Relaxed surfaces of Mn2CrSbO6 (R3)

Miller indices refer to the conventional cell with roughly a = 5.2 Å, c = 14.2 Å. A slab's termination, or an adsorbate's site, needn't be the most stable one. Unless it was free, the lattice is the bulk crystal's, which may come from another functional.

A (11-26) slab (12 Cr, 24 Mn, 72 O and 12 Sb atoms), relaxed in r2SCAN+rVV10+U with the first 52 atoms held:
120
Lattice="9.0141 0 0 -3.0047 14.1515 0 0 0 25.664" pbc="T T F"
Mn 0 0.282 10.511
O 4.703 6.136 10.536
Mn 3.005 7.358 10.511
O -1.306 13.212 10.536
O 7.427 6.277 10.666
O 1.417 13.353 10.666
O 3.084 3.871 11.472
O 6.088 10.947 11.472
Mn 7.512 2.794 11.626
O 5.815 4.018 11.608
Mn 1.502 9.869 11.626
O -0.195 11.094 11.608
O 0.116 4.119 11.7
O 3.12 11.194 11.7
Cr 0 6.126 11.848
Cr 3.005 13.202 11.848
Sb 6.009 5.936 12.055
Sb 0 13.011 12.055
O 2.894 0.865 12.199
O 5.899 7.941 12.199
O 6.205 0.974 12.299
Mn 4.507 2.196 12.274
O 0.196 8.05 12.299
Mn -1.502 9.272 12.274
O -0.085 1.115 12.429
O 2.919 8.191 12.429
O 7.591 5.785 13.235
O 1.581 12.86 13.235
Mn 3.005 4.707 13.388
O 1.308 5.932 13.371
Mn 6.009 11.783 13.388
O 4.312 13.008 13.371
O 4.623 6.033 13.463
O -1.387 13.108 13.463
Cr 1.502 0.964 13.611
Cr 4.507 8.04 13.611
Sb 7.512 0.774 13.818
Sb 1.502 7.85 13.818
O 7.401 2.779 13.962
Mn 0 4.11 14.037
O 1.392 9.855 13.962
Mn 3.005 11.186 14.037
O 1.698 2.888 14.062
O 4.703 9.964 14.062
O 4.422 3.029 14.192
O -1.588 10.105 14.192
O 0.079 0.623 14.998
O 3.084 7.699 14.998
O 2.81 0.77 15.134
O 5.815 7.846 15.134
Mn 7.512 6.621 15.151
Mn 1.502 13.697 15.151
O 7.419 2.297 7.176
O 1.409 9.373 7.176
O 5.695 0.16 8.168
Mn 1.596 6.173 8.213
O -0.315 7.236 8.168
Mn 4.601 13.248 8.213
O 0.09 0.354 8.344
O 3.094 7.43 8.344
Cr -0.106 2.186 8.401
Cr 2.898 9.262 8.401
Sb 6.06 2.068 8.508
Sb 0.05 9.144 8.508
O 5.913 4.094 8.696
O 0.192 4.23 8.715
O -0.096 11.17 8.696
O 3.197 11.306 8.715
Mn 7.555 5.41 8.777
Mn 1.546 12.485 8.777
O 2.889 4.471 8.92
O 5.894 11.547 8.92
O 7.56 1.975 9.778
O 1.333 2.127 9.839
O 4.527 2.211 9.769
O 1.55 9.05 9.778
O 4.338 9.203 9.839
O -1.482 9.287 9.769
Mn 2.947 0.9 9.965
Cr 4.479 4.22 10.028
Mn 5.952 7.975 9.965
Cr -1.53 11.296 10.028
Sb 1.509 4.049 10.25
Sb 4.513 11.125 10.25
O 1.357 6.052 10.473
O 4.362 13.128 10.473
O 6.118 0.867 15.204
O 0.108 7.943 15.204
Cr 5.974 2.861 15.407
Cr -0.036 9.937 15.407
Mn 4.533 6.016 15.638
Mn -1.476 13.092 15.638
Sb 2.994 2.689 15.652
Sb 5.999 9.765 15.652
O 2.965 4.716 15.843
O 5.97 11.792 15.843
O 6.166 4.772 15.884
O -0.031 4.99 15.893
O 0.156 11.848 15.884
O 2.974 12.066 15.893
O 4.601 2.424 16.745
O -1.408 9.5 16.745
O 1.525 2.788 16.94
O 4.53 9.864 16.94
Mn -0.077 1.397 16.968
O 7.288 2.722 17.005
Mn 2.928 8.473 16.968
O 1.279 9.797 17.005
Cr 1.459 4.926 17.136
Cr 4.464 12.002 17.136
Sb 7.619 4.668 17.294
Sb 1.61 11.744 17.294
Mn 5.964 0.747 17.418
O 7.331 6.577 17.419
Mn -0.045 7.823 17.418
O 1.322 13.653 17.419
O 1.742 6.832 17.482
O 4.747 13.908 17.482
O 0.086 4.572 18.49
O 3.091 11.648 18.49

A (2-1-13) slab (10 Cr, 20 Mn, 60 O and 10 Sb atoms), relaxed in r2SCAN+rVV10+U with the first 32 atoms held:
100
Lattice="9.0141 0 0 -3.0047 10.9092 0 0 0 25.2941" pbc="T T F"
O 7.317 4.919 10.61
O 5.815 10.374 10.61
O 1.618 4.854 10.73
O 0.116 10.308 10.73
Mn 1.502 2.586 11.293
Mn 0 8.04 11.293
Mn 4.507 3.361 11.714
Mn 3.005 8.815 11.714
O 4.396 1.092 12.271
O 2.894 6.547 12.271
O 7.708 1.021 12.401
O 6.205 6.476 12.401
O 1.417 0.93 12.57
Sb 7.512 4.954 12.579
O -0.085 6.385 12.57
Sb 6.009 10.409 12.579
O 0.079 3.773 12.721
Cr 1.502 5.201 12.713
O -1.423 9.228 12.721
Cr 0 10.656 12.713
O 2.81 3.678 12.897
O 1.308 9.132 12.897
O 6.125 3.612 13.017
O 4.623 9.067 13.017
Mn 6.009 1.344 13.58
Mn 4.507 6.799 13.58
Mn 0 2.119 14.001
Mn -1.502 7.574 14.001
O 7.401 5.305 14.558
O 5.899 10.76 14.558
O 1.698 5.235 14.688
O 0.196 10.689 14.688
Mn 4.38 5.421 7.562
Mn 2.878 10.876 7.562
O 4.44 3.502 7.723
O 2.937 8.957 7.723
O 7.778 3.514 7.826
O 6.275 8.969 7.826
O 1.549 0.935 7.981
O 0.046 6.39 7.981
O 1.456 3.473 8.066
O -0.046 8.928 8.066
Sb 0.014 2.111 8.166
Cr 3.017 2.333 8.205
Sb -1.489 7.566 8.166
Cr 1.515 7.787 8.205
O 7.643 0.677 8.364
O 4.304 0.802 8.359
O 6.141 6.131 8.364
O 2.802 6.256 8.359
Mn 6.083 3.666 8.949
Mn 4.58 9.12 8.949
Mn 0.08 4.778 9.241
Mn -1.422 10.232 9.241
O -0.124 2.281 10.094
O 3.18 2.26 10.122
O -1.627 7.736 10.094
O 1.677 7.715 10.122
Sb 4.497 0.741 10.314
O 5.927 2.152 10.334
Sb 2.995 6.196 10.314
O 4.425 7.607 10.334
Cr 7.503 0.936 10.439
O 4.566 4.993 10.383
Cr 6.001 6.391 10.439
O 3.064 10.447 10.383
Sb 2.986 3.757 14.874
Sb 1.484 9.211 14.874
O 4.564 2.554 14.969
Cr 6.014 3.949 14.966
O 4.438 5.164 14.955
O 3.062 8.009 14.969
Cr 4.512 9.404 14.966
O 2.936 10.619 14.955
O 7.303 2.417 15.109
O 5.8 7.872 15.109
O 1.576 2.438 15.268
O 0.074 7.892 15.268
Mn -0.066 5.41 16.113
Mn -1.568 10.864 16.113
Mn 4.32 1.044 16.372
Mn 2.818 6.498 16.372
O 6.224 3.881 16.939
O 2.889 3.975 16.895
O 4.721 9.336 16.939
O 1.386 9.429 16.895
Sb 7.517 2.392 17.047
Sb 6.015 7.846 17.047
Cr 1.48 2.546 17.183
Cr -0.023 8.001 17.183
O 0.023 1.21 17.259
O -0.11 3.743 17.325
O -1.479 6.665 17.259
O -1.612 9.198 17.325
O 2.67 1.143 17.369
O 1.168 6.598 17.369
Mn 4.609 4.694 17.605
Mn 3.107 10.148 17.605
O 6.093 1.225 17.659
O 4.591 6.68 17.659

A (2-1-16) slab (12 Cr, 24 Mn, 72 O and 12 Sb atoms), relaxed in r2SCAN+rVV10+U with the first 40 atoms held:
120
Lattice="9.0141 0 0 -3.0047 14.1515 0 0 0 23.7961" pbc="T T F"
O 0.079 1.699 10.666
Mn 0 6.198 10.694
O 3.084 8.774 10.666
Mn 3.005 13.274 10.694
O 2.81 1.551 10.802
O 5.815 8.627 10.802
O 6.125 1.451 10.894
Sb 7.512 2.862 10.913
O 0.116 8.527 10.894
Sb 1.502 9.938 10.913
Cr 1.502 3.053 11.12
O 2.894 4.468 11.137
Cr 4.507 10.128 11.12
O 5.899 11.544 11.137
O 6.205 4.36 11.237
O 0.196 11.436 11.237
Mn 3.005 6.796 11.343
Mn 6.009 13.872 11.343
O -0.085 4.219 11.367
O 2.919 11.294 11.367
O -1.423 6.86 12.429
O 1.581 13.936 12.429
Mn 4.507 4.284 12.457
Mn -1.502 11.36 12.457
O 1.308 6.713 12.565
O 4.312 13.789 12.565
Sb 3.005 0.948 12.676
O 4.623 6.613 12.657
Sb 6.009 8.024 12.676
O -1.387 13.688 12.657
Cr 6.009 1.139 12.883
O 7.401 2.554 12.9
Cr 0 8.214 12.883
O 1.392 9.63 12.9
O 1.698 2.446 13
O 4.703 9.522 13
O 4.422 2.305 13.13
Mn 7.512 4.882 13.106
O -1.588 9.38 13.13
Mn 1.502 11.958 13.106
O 0.07 5.509 7.178
O 3.075 12.585 7.178
O 2.845 5.51 7.337
O 5.85 12.586 7.337
Mn 5.986 3.037 7.431
O 6.234 5.133 7.354
Mn -0.023 10.113 7.431
O 0.225 12.209 7.354
O 5.951 1.016 7.478
Sb 7.522 6.627 7.498
O -0.059 8.092 7.478
Sb 1.513 13.702 7.498
O -0.226 1.419 7.576
Cr 1.606 6.951 7.628
O 2.779 8.495 7.576
Cr 4.611 14.027 7.628
O 3.267 0.998 7.674
O 6.272 8.073 7.674
Mn 0.024 3.454 7.802
Mn 3.029 10.53 7.802
Mn 1.424 0.965 8.674
Mn 4.429 8.04 8.674
O 4.599 3.602 8.919
O -1.41 10.678 8.919
O 7.323 3.488 9.048
O 1.314 10.564 9.048
O 1.638 3.37 9.093
Sb 3.001 4.818 9.115
O 4.643 10.446 9.093
Sb 6.005 11.894 9.115
Cr 6.004 4.992 9.396
O 7.419 6.405 9.443
Cr -0.005 12.068 9.396
O 1.409 13.481 9.443
O 1.682 6.346 9.476
O 4.687 13.421 9.476
Mn 4.422 1.64 9.628
O 4.439 6.151 9.63
Mn -1.587 8.716 9.628
O -1.571 13.227 9.63
Mn 0.102 2.374 14.224
O 3.058 4.9 14.193
Mn 3.107 9.449 14.224
O 6.062 11.976 14.193
O 5.815 4.746 14.296
O -0.195 11.822 14.296
O 0.047 4.721 14.406
Sb 1.504 6.071 14.426
O 3.051 11.797 14.406
Sb 4.509 13.147 14.426
O 2.884 0.61 14.686
O 6.217 0.565 14.741
Cr 4.498 6.248 14.67
O 0.208 7.64 14.741
O 5.888 7.686 14.686
Cr -1.511 13.324 14.67
O 8.923 0.381 14.895
O 2.914 7.457 14.895
Mn 2.937 2.979 15.19
Mn 5.941 10.055 15.19
Mn 4.51 0.432 15.904
Mn -1.499 7.507 15.904
O 1.126 2.963 15.999
O 4.131 10.039 15.999
Sb 5.905 4.206 16.185
Sb -0.104 11.282 16.185
O 4.723 2.632 16.258
Cr -0.03 4.41 16.315
O -1.286 9.708 16.258
Cr 2.975 11.486 16.315
Mn 7.585 0.995 16.405
O 7.496 3.018 16.391
O 1.239 5.943 16.405
Mn 1.575 8.07 16.405
O 1.486 10.093 16.391
O 4.244 13.019 16.405
O 4.579 5.555 16.487
O -1.43 12.631 16.487
O 7.378 5.549 16.613
O 1.369 12.625 16.613

A (2-1-13) slab (16 Cr, 32 Mn, 96 O and 16 Sb atoms), relaxed in r2SCAN+rVV10+U with the first 60 atoms held:
160
Lattice="9.0141 0 0 -3.0047 10.9092 0 0 0 32.155" pbc="T T F"
O 0.079 3.773 12.721
Cr 1.502 5.201 12.713
O -1.423 9.228 12.721
Cr 0 10.656 12.713
O 2.81 3.678 12.897
O 1.308 9.132 12.897
O 6.125 3.612 13.017
O 4.623 9.067 13.017
Mn 6.009 1.344 13.58
Mn 4.507 6.799 13.58
Mn 0 2.119 14.001
Mn -1.502 7.574 14.001
O 7.401 5.305 14.558
O 5.899 10.76 14.558
O 1.698 5.235 14.688
O 0.196 10.689 14.688
Sb 3.005 3.713 14.866
O 4.422 5.143 14.857
Sb 1.502 9.167 14.866
O 2.919 10.598 14.857
O 4.586 2.532 15.008
Cr 6.009 3.96 15
O 3.084 7.986 15.008
Cr 4.507 9.414 15
O 7.317 2.436 15.184
O 5.815 7.891 15.184
O 1.618 2.371 15.304
O 0.116 7.826 15.304
Mn 1.502 0.103 15.867
Mn 0 5.558 15.867
Mn 4.507 0.878 16.288
Mn 3.005 6.333 16.288
O 2.894 4.064 16.845
O 1.392 9.518 16.845
O 6.205 3.993 16.975
O 4.703 9.448 16.975
O -0.085 3.902 17.144
O -1.588 9.356 17.144
Sb 7.512 2.471 17.153
Sb 6.009 7.926 17.153
O 0.079 1.29 17.295
Cr 1.502 2.718 17.287
O -1.423 6.745 17.295
Cr 0 8.173 17.287
O 2.81 1.195 17.471
O 1.308 6.649 17.471
O 6.125 1.13 17.591
O 4.623 6.584 17.591
Mn 4.507 4.316 18.154
Mn 3.005 9.771 18.154
Mn 7.512 5.091 18.575
Mn 6.009 10.546 18.575
O 7.401 2.822 19.132
O 5.899 8.277 19.132
O 1.698 2.752 19.262
O 0.196 8.207 19.262
Sb 3.005 1.23 19.44
O 4.422 2.66 19.431
Sb 1.502 6.685 19.44
O 2.919 8.115 19.431
Mn 4.375 5.442 7.584
Mn 2.873 10.896 7.584
O 4.446 3.521 7.73
O 2.944 8.976 7.73
O 7.789 3.534 7.824
O 6.286 8.989 7.824
O 1.557 0.969 7.944
O 0.054 6.424 7.944
O 1.46 3.504 8.078
O -0.042 8.959 8.078
Sb 0.024 2.134 8.173
Cr 3.02 2.363 8.219
Sb -1.479 7.589 8.173
Cr 1.518 7.818 8.219
O 7.647 0.703 8.354
O 4.298 0.83 8.374
O 6.145 6.158 8.354
O 2.796 6.284 8.374
Mn 6.094 3.662 8.945
Mn 4.591 9.117 8.945
Mn 0.092 4.816 9.202
Mn -1.411 10.271 9.202
O -0.103 2.262 10.104
O 3.169 2.293 10.143
O -1.606 7.716 10.104
O 1.667 7.748 10.143
Sb 4.483 0.771 10.329
O 5.932 2.162 10.346
Sb 2.981 6.226 10.329
O 4.43 7.616 10.346
Cr 7.507 0.929 10.418
O 4.55 5.01 10.37
Cr 6.005 6.384 10.418
O 3.047 10.464 10.37
O 7.347 4.902 10.565
O 5.844 10.357 10.565
O 1.579 4.897 10.72
O 0.077 10.352 10.72
Mn 1.488 2.626 11.354
Mn -0.014 8.08 11.354
Mn 4.522 3.403 11.714
Mn 3.02 8.858 11.714
O 4.383 1.1 12.294
O 2.88 6.555 12.294
O 7.683 0.976 12.375
O 6.181 6.431 12.375
O 1.413 0.929 12.582
Sb 7.519 4.946 12.555
O -0.089 6.384 12.582
Sb 6.016 10.401 12.555
O 4.59 0.048 19.552
Cr 6.003 1.483 19.59
O 3.088 5.502 19.552
Cr 4.501 6.938 19.59
O 0.1 5.356 19.849
O 5.831 5.45 19.776
O -1.402 10.811 19.849
O 4.329 10.905 19.776
Mn -0.022 3.031 20.459
Mn -1.524 8.485 20.459
Mn 3.043 3.822 20.81
Mn 1.54 9.277 20.81
O 2.926 1.53 21.427
O 1.424 6.984 21.427
O 6.178 1.535 21.579
O 4.675 6.99 21.579
Sb 7.481 0.046 21.752
Cr 1.509 0.2 21.809
O -0.065 1.431 21.844
O 7.556 4.282 21.825
Sb 5.979 5.501 21.752
Cr 0.007 5.655 21.809
O -1.567 6.886 21.844
O 6.053 9.737 21.825
O 1.307 4.124 21.938
O -0.196 9.579 21.938
O 4.569 4.18 22.129
O 3.066 9.634 22.129
Mn 4.438 1.666 22.996
Mn 2.936 7.121 22.996
Mn 7.315 2.795 23.252
Mn 5.813 8.25 23.252
O 1.72 0.135 23.774
O 7.392 0.24 23.77
O 0.217 5.59 23.774
O 5.889 5.695 23.77
Sb 1.511 4.102 23.88
Sb 0.008 9.557 23.88
Cr 4.479 4.266 24.048
Cr 2.976 9.72 24.048
O 3.027 2.922 24.108
O 1.524 8.377 24.108
O 4.389 -0.001 24.2
O 5.668 2.868 24.249
O 2.886 5.454 24.2
O 4.165 8.322 24.249
Mn 0.113 0.964 24.443
Mn -1.389 6.419 24.443
O 0.087 2.949 24.512
O -1.416 8.403 24.512

A (2-1-16) slab (18 Cr, 36 Mn, 108 O and 18 Sb atoms), relaxed in r2SCAN+rVV10+U with the first 60 atoms held:
180
Lattice="9.0141 0 0 -3.0047 14.1515 0 0 0 29.0851" pbc="T T F"
O -1.423 6.86 12.429
O 1.581 13.936 12.429
Mn 4.507 4.284 12.457
Mn -1.502 11.36 12.457
O 1.308 6.713 12.565
O 4.312 13.789 12.565
Sb 3.005 0.948 12.676
O 4.623 6.613 12.657
Sb 6.009 8.024 12.676
O -1.387 13.688 12.657
Cr 6.009 1.139 12.883
O 7.401 2.554 12.9
Cr 0 8.214 12.883
O 1.392 9.63 12.9
O 1.698 2.446 13
O 4.703 9.522 13
O 4.422 2.305 13.13
Mn 7.512 4.882 13.106
O -1.588 9.38 13.13
Mn 1.502 11.958 13.106
Mn 0 2.37 14.22
O 3.084 4.947 14.192
Mn 3.005 9.446 14.22
O 6.088 12.022 14.192
O 5.815 4.799 14.328
O -0.195 11.875 14.328
O 0.116 4.699 14.42
Sb 1.502 6.11 14.439
O 3.12 11.774 14.42
Sb 4.507 13.186 14.439
Cr 4.507 6.301 14.646
Cr -1.502 13.376 14.646
O 2.894 0.641 14.663
O 5.899 7.716 14.663
O 6.205 0.532 14.763
O 0.196 7.608 14.763
O 8.929 0.391 14.893
Mn 3.005 2.968 14.869
O 2.919 7.467 14.893
Mn 6.009 10.044 14.869
Mn 4.507 0.457 15.983
O 7.591 3.033 15.955
Mn -1.502 7.532 15.983
O 1.581 10.108 15.955
O 1.308 2.885 16.091
O 4.312 9.961 16.091
O 4.623 2.785 16.183
Sb 6.009 4.196 16.202
O -1.387 9.861 16.183
Sb 0 11.272 16.202
Cr 0 4.387 16.409
O 1.392 5.802 16.426
Cr 3.005 11.462 16.409
O 4.396 12.878 16.426
O 4.703 5.694 16.526
O -1.306 12.77 16.526
Mn 7.512 1.054 16.632
Mn 1.502 8.13 16.632
O 7.427 5.553 16.656
O 1.417 12.628 16.656
O 0.117 5.484 7.171
O 3.121 12.559 7.171
O 2.896 5.511 7.304
O 5.901 12.587 7.304
O 5.989 0.993 7.446
Mn 6.027 3.014 7.444
O 6.281 5.12 7.368
O -0.02 8.068 7.446
Mn 0.017 10.089 7.444
O 0.272 12.196 7.368
O -0.206 1.409 7.543
Sb 7.578 6.6 7.525
O 2.799 8.485 7.543
Sb 1.569 13.675 7.525
Cr 1.635 6.935 7.601
Cr 4.639 14.011 7.601
O 3.32 0.973 7.698
O 6.325 8.049 7.698
Mn 0.041 3.438 7.804
Mn 3.046 10.514 7.804
Mn 1.446 0.917 8.596
Mn 4.451 7.993 8.596
O 4.632 3.588 8.91
O -1.377 10.664 8.91
O 1.678 3.342 9.057
O 7.351 3.467 9.064
Sb 3.036 4.807 9.077
O 4.683 10.417 9.057
O 1.341 10.543 9.064
Sb 6.041 11.883 9.077
Cr 6.045 4.978 9.408
O 1.717 6.335 9.448
Cr 0.036 12.054 9.408
O 4.722 13.411 9.448
O 7.489 6.375 9.469
O 1.48 13.45 9.469
Mn 4.408 1.623 9.625
O 4.474 6.143 9.61
Mn -1.602 8.698 9.625
O -1.536 13.219 9.61
O 0.084 1.69 10.658
O 3.088 8.765 10.658
O 2.794 1.527 10.812
Mn 0.095 6.179 10.765
O 5.798 8.603 10.812
Mn 3.099 13.254 10.765
O 6.11 1.461 10.866
Sb 7.532 2.839 10.933
O 0.101 8.537 10.866
Sb 1.522 9.915 10.933
Cr 1.519 3.022 11.071
O 2.911 4.467 11.069
Cr 4.524 10.098 11.071
O 5.916 11.542 11.069
O 6.222 4.352 11.255
Mn 3.047 6.798 11.318
O 0.213 11.428 11.255
Mn 6.052 13.874 11.318
O -0.062 4.196 11.352
O 2.943 11.272 11.352
O 3.062 1.141 17.733
O 6.067 8.217 17.733
O 5.797 0.956 17.845
Mn 2.957 5.592 17.786
O -0.212 8.031 17.845
Mn 5.962 12.668 17.786
O 0.1 0.898 17.973
Sb 1.49 2.323 18.006
O 3.105 7.974 17.973
Sb 4.494 9.399 18.006
Cr 4.499 2.49 18.157
O 5.923 3.881 18.201
Cr -1.511 9.566 18.157
O -0.087 10.957 18.201
O 0.201 3.808 18.256
Mn 5.924 6.235 18.335
O 3.205 10.884 18.256
Mn -0.085 13.311 18.335
O 2.933 3.633 18.421
O 5.938 10.709 18.421
Mn 7.618 3.729 19.498
O 1.523 6.241 19.496
Mn 1.609 10.805 19.498
O 4.528 13.316 19.496
O 4.274 6.092 19.595
O -1.735 13.168 19.595
Sb 5.968 0.335 19.708
O 7.496 6.077 19.68
Sb -0.042 7.411 19.708
O 1.486 13.153 19.68
Cr -0.046 0.525 19.967
O 4.691 1.92 20.023
O 1.342 1.982 20.003
Cr 2.959 7.601 19.967
O -1.318 8.996 20.023
O 4.347 9.058 20.003
O 7.387 1.727 20.176
O 1.377 8.803 20.176
Mn 1.405 4.364 20.574
Mn 4.41 11.44 20.574
Mn 2.991 1.786 21.191
Mn 5.995 8.862 21.191
O -0.425 4.317 21.288
O 2.58 11.393 21.288
Sb 4.371 5.563 21.485
Sb -1.638 12.638 21.485
O 3.195 3.982 21.57
Cr 7.43 5.769 21.593
O 6.2 11.057 21.57
Cr 1.421 12.845 21.593
O 5.706 0.213 21.686
Mn 6.058 2.354 21.674
O 5.954 4.377 21.702
O -0.303 7.288 21.686
Mn 0.048 9.43 21.674
O -0.055 11.453 21.702
O 3.03 6.894 21.786
O 6.034 13.97 21.786
O 5.836 6.911 21.909
O -0.173 13.987 21.909

A (11-26) slab (18 Cr, 36 Mn, 108 O and 18 Sb atoms), relaxed in r2SCAN+rVV10+U with the first 64 atoms held:
180
Lattice="9.0141 0 0 -3.0047 14.1515 0 0 0 30.9529" pbc="T T F"
O -0.085 1.115 12.429
O 2.919 8.191 12.429
O 7.591 5.785 13.235
O 1.581 12.86 13.235
Mn 3.005 4.707 13.388
O 1.308 5.932 13.371
Mn 6.009 11.783 13.388
O 4.312 13.008 13.371
O 4.623 6.033 13.463
O -1.387 13.108 13.463
Cr 1.502 0.964 13.611
Cr 4.507 8.04 13.611
Sb 7.512 0.774 13.818
Sb 1.502 7.85 13.818
O 7.401 2.779 13.962
Mn 0 4.11 14.037
O 1.392 9.855 13.962
Mn 3.005 11.186 14.037
O 1.698 2.888 14.062
O 4.703 9.964 14.062
O 4.422 3.029 14.192
O -1.588 10.105 14.192
O 0.079 0.623 14.998
O 3.084 7.699 14.998
O 2.81 0.77 15.134
O 5.815 7.846 15.134
O 6.125 0.871 15.226
Mn 7.512 6.621 15.151
O 0.116 7.946 15.226
Mn 1.502 13.697 15.151
Cr 6.009 2.878 15.374
Cr 0 9.954 15.374
Sb 3.005 2.688 15.581
Sb 6.009 9.763 15.581
O 2.894 4.693 15.725
O 5.899 11.769 15.725
O 6.205 4.802 15.825
Mn 4.507 6.024 15.8
O 0.196 11.877 15.825
Mn -1.502 13.1 15.8
O -0.085 4.943 15.955
O 2.919 12.019 15.955
O 4.586 2.537 16.761
O -1.423 9.612 16.761
Mn 0 1.46 16.914
O 7.317 2.684 16.897
Mn 3.005 8.535 16.914
O 1.308 9.76 16.897
O 1.618 2.785 16.989
O 4.623 9.86 16.989
Cr 1.502 4.792 17.137
Cr 4.507 11.868 17.137
Sb 7.512 4.602 17.344
Sb 1.502 11.677 17.344
O 7.401 6.607 17.488
O 1.392 13.683 17.488
Mn 6.009 0.862 17.563
O 1.698 6.716 17.588
Mn 0 7.938 17.563
O 4.703 13.791 17.588
O 4.422 6.857 17.718
O -1.588 13.933 17.718
O 0.079 4.451 18.524
O 3.084 11.526 18.524
O 7.433 2.312 7.186
O 1.424 9.388 7.186
O 5.709 0.182 8.176
Mn 1.592 6.196 8.193
O -0.3 7.258 8.176
Mn 4.597 13.271 8.193
O 0.088 0.373 8.344
O 3.093 7.449 8.344
Cr -0.094 2.209 8.411
Cr 2.911 9.284 8.411
Sb 6.082 2.087 8.525
Sb 0.073 9.163 8.525
O 5.931 4.115 8.69
O 0.214 4.254 8.698
O -0.078 11.191 8.69
O 3.219 11.329 8.698
Mn 7.569 5.43 8.777
Mn 1.56 12.506 8.777
O 2.911 4.51 8.907
O 5.916 11.586 8.907
O 7.578 2.011 9.804
O 1.357 2.15 9.83
O 4.535 2.239 9.759
O 1.568 9.087 9.804
O 4.362 9.225 9.83
O -1.474 9.315 9.759
Mn 2.971 0.914 9.995
Cr 4.497 4.245 10.008
Mn 5.976 7.99 9.995
Cr -1.512 11.321 10.008
Sb 1.531 4.07 10.23
Sb 4.535 11.146 10.23
Mn 0.019 0.258 10.48
O 1.363 6.07 10.47
O 4.772 6.172 10.506
Mn 3.023 7.334 10.48
O 4.368 13.146 10.47
O -1.237 13.247 10.506
O 7.419 6.291 10.663
O 1.41 13.366 10.663
O 3.101 3.888 11.463
O 6.106 10.964 11.463
O 5.808 4.002 11.606
O -0.202 11.078 11.606
Mn 7.546 2.835 11.676
O 0.141 4.141 11.671
Mn 1.536 9.911 11.676
O 3.146 11.217 11.671
Cr 0.002 6.137 11.849
Cr 3.007 13.213 11.849
Sb 6.013 5.911 12.058
Sb 0.004 12.987 12.058
O 2.916 0.867 12.212
O 5.92 7.943 12.212
O 6.182 0.986 12.322
Mn 4.512 2.251 12.259
O 0.172 8.061 12.322
Mn -1.498 9.327 12.259
O 2.837 4.591 18.645
O 5.842 11.667 18.645
Mn 4.497 3.3 18.687
O 6.105 4.688 18.743
Mn -1.512 10.376 18.687
O 0.095 11.764 18.743
Cr 6.01 6.733 18.902
Cr 0.001 13.809 18.902
Sb 3.013 6.506 19.101
Sb 6.017 13.582 19.101
O -0.114 1.43 19.285
Mn 1.517 2.724 19.265
O 2.89 8.506 19.285
Mn 4.522 9.8 19.265
O 3.242 1.565 19.376
O 6.247 8.64 19.376
O 5.892 1.667 19.526
O -0.117 8.743 19.526
O 4.598 6.364 20.292
O -1.412 13.44 20.292
Mn -0.041 5.344 20.4
Mn 2.963 12.42 20.4
O 7.24 6.471 20.455
O 1.612 6.585 20.485
O 1.231 13.547 20.455
O 4.617 13.661 20.485
Cr 7.466 1.497 20.712
Cr 1.456 8.573 20.712
Mn 6.012 4.664 20.917
Mn 0.002 11.74 20.917
Sb 4.489 1.326 20.992
Sb -1.521 8.402 20.992
O 1.475 3.618 21.139
O 4.48 10.693 21.139
O 4.469 3.351 21.171
O 7.639 3.406 21.16
O -1.54 10.427 21.171
O 1.629 10.482 21.16
O 6.101 1.04 22.06
O 0.091 8.116 22.06
Mn 1.412 0.046 22.264
O -0.23 1.372 22.289
O 3.011 1.433 22.259
Mn 4.417 7.121 22.264
O 2.775 8.448 22.289
O 6.015 8.509 22.259
Cr 2.942 3.581 22.419
Cr 5.947 10.657 22.419
Sb 0.1 3.326 22.528
Sb 3.104 10.402 22.528
O -0.195 5.234 22.643
O 2.81 12.31 22.643
Mn 1.454 6.452 22.71
Mn 4.458 13.527 22.71
O 3.24 5.479 22.768
O 6.245 12.555 22.768
O 1.553 3.254 23.758
O 4.558 10.33 23.758

A (11-20) slab (8 Cr, 16 Mn, 48 O and 8 Sb atoms), relaxed in r2SCAN+rVV10+U with the first 32 atoms held:
80
Lattice="9.0141 0 0 -3.0047 9.5879 0 0 0 24.1414" pbc="T T F"
O 5.924 3.508 10.082
O -0.085 8.302 10.082
Mn 1.502 0.443 10.772
Sb 4.507 2.255 10.772
Cr 7.512 2.536 10.772
Mn 1.502 4.355 10.772
Mn 4.507 5.236 10.772
Sb -1.502 7.049 10.772
Cr 1.502 7.33 10.772
Mn 4.507 9.149 10.772
O 6.088 1.285 11.46
O 0.079 6.079 11.46
O -0.195 1.285 11.661
O 2.81 6.079 11.661
O 3.12 1.285 11.797
O 6.125 6.079 11.797
O 4.396 3.508 12.344
O -1.613 8.302 12.344
O 7.708 3.508 12.492
O 1.698 8.302 12.492
O 1.417 3.508 12.684
O 4.422 8.302 12.684
Mn 6.009 0.443 13.374
Sb 0 2.255 13.374
Cr 3.005 2.536 13.374
Mn 6.009 4.355 13.374
Mn 0 5.236 13.374
Sb 3.005 7.049 13.374
Cr 6.009 7.33 13.374
Mn 0 9.149 13.374
O 1.581 1.285 14.062
O 4.586 6.079 14.062
O 4.212 3.381 7.291
O -1.798 8.174 7.292
O -1.242 3.98 7.504
O 1.762 8.774 7.504
O 1.39 3.797 7.66
O 4.395 8.591 7.66
Sb -0.113 2.222 7.914
Sb 2.892 7.015 7.914
Cr 2.9 2.915 8.202
Mn 5.876 4.363 8.16
Cr 5.905 7.709 8.202
Mn -0.133 9.157 8.16
Mn 5.987 0.264 8.42
Mn -0.023 5.058 8.42
O 1.846 1.357 8.697
O 4.85 6.151 8.697
O 4.46 1.29 9.07
O -1.549 6.084 9.07
O 7.427 1.274 9.222
O 1.418 6.068 9.222
O -0.04 3.317 9.74
O 2.965 8.111 9.74
O 3.203 3.563 9.928
O 6.208 8.357 9.928
O 4.301 1.248 14.194
O -1.708 6.042 14.194
O 7.567 1.327 14.335
O 1.557 6.121 14.335
O -0.082 3.454 15.002
O 2.923 8.248 15.002
O 3.225 3.494 15.093
O 6.229 8.288 15.093
O 5.865 3.554 15.492
O -0.144 8.348 15.492
Sb 4.494 2.142 15.925
Sb -1.516 6.936 15.925
Cr 7.52 2.363 15.963
Mn 1.533 4.387 15.971
Cr 1.51 7.157 15.963
Mn 4.538 9.181 15.971
Mn 1.536 0.624 16.081
Mn 4.541 5.418 16.081
O 6.077 1.216 16.589
O 0.067 6.009 16.589
O -0.289 1.12 16.698
O 2.716 5.914 16.698
O 3.119 1.487 17.018
O 6.123 6.281 17.018
